Relaxed crystal structures

Ga2Si3O8 (P-1), no spin, relaxed in r2SCAN:
{"group": "P-1", "cell": {"a": 7.648, "b": 8.11, "c": 7.315, "alpha": 105.81, "beta": 103.97, "gamma": 112.47}, "sites": [["Ga", "2i", 0.3414, 0.2402, 0.1317], ["Ga", "2i", 0.8178, 0.1996, 0.2031], ["Si", "2i", 0.1894, 0.8117, 0.2435], ["Si", "2i", 0.6116, 0.843, 0.3246], ["Si", "2i", 0.8252, 0.5874, 0.3382], ["O", "2i", 0.8357, 0.1342, 0.9528], ["O", "2i", 0.6596, 0.662, 0.2705], ["O", "2i", 0.6548, 0.9465, 0.1674], ["O", "2i", 0.9805, 0.6338, 0.2181], ["O", "2i", 0.6881, 0.3492, 0.2421], ["O", "2i", 0.3722, 0.7548, 0.2923], ["O", "2i", 0.0588, 0.3158, 0.4178], ["O", "2i", 0.2451, 0.0043, 0.4391]]}

LaAuO3 (P21/c), relaxed in r2SCAN:
{"group": "P2_1/c", "cell": {"a": 3.966, "b": 10.685, "c": 7.479, "beta": 108.01}, "sites": [["La", "4e", 0.8315, 0.1674, 0.5743], ["Au", "4e", 0.3144, 0.0449, 0.1513], ["O", "4e", 0.4796, 0.2136, 0.2376], ["O", "4e", 0.6743, 0.9702, 0.3719], ["O", "4e", 0.934, 0.1219, 0.9362]]}

YAuO3 (Pbcm), relaxed in r2SCAN:
{"group": "Pbcm", "cell": {"a": 3.789, "b": 12.748, "c": 5.537}, "sites": [["Y", "4d", 0.2373, 0.0765, 0.25], ["Au", "4d", 0.4425, 0.8305, 0.25], ["O", "4c", 0.294, 0.25, 0], ["O", "8e", 0.2442, 0.5757, 0.4997]]}
